Relaxed surfaces of Cu2CdGeTe4 (I-4)

Miller indices refer to the conventional cell with roughly a = 6.1 Å, c = 12.2 Å. A slab's termination, or an adsorbate's site, needn't be the most stable one. Unless it was free, the lattice is the bulk crystal's, which may come from another functional.

A (001) slab (3 Cd, 6 Cu, 3 Ge and 12 Te atoms), relaxed in r2SCAN+rVV10 with the first 14 atoms held:
24
Lattice="6.0905 0 0 0 6.0905 0 0 0 32.6598" pbc="T T F"
Te 1.387 1.605 11.711
Te 4.703 4.486 11.711
Cd 3.045 0 13.283
Cu 0 3.045 13.283
Te 4.65 1.658 14.855
Te 1.44 4.433 14.855
Ge 0 0 16.33
Cu 3.045 3.045 16.33
Te 1.658 1.44 17.804
Te 4.433 4.65 17.804
Cu 3.045 0 19.377
Cd 0 3.045 19.377
Te 4.486 1.387 20.949
Te 1.605 4.703 20.949
Cd 0 3.045 8.516
Te 4.265 1.189 8.654
Te 1.825 4.902 8.654
Cu 0 0 10.176
Ge 3.045 3.045 10.235
Cu 0 0 22.514
Ge 3.045 3.045 22.468
Te 1.698 1.366 23.97
Cu 0 3.045 24.027
Te 4.393 4.724 23.97
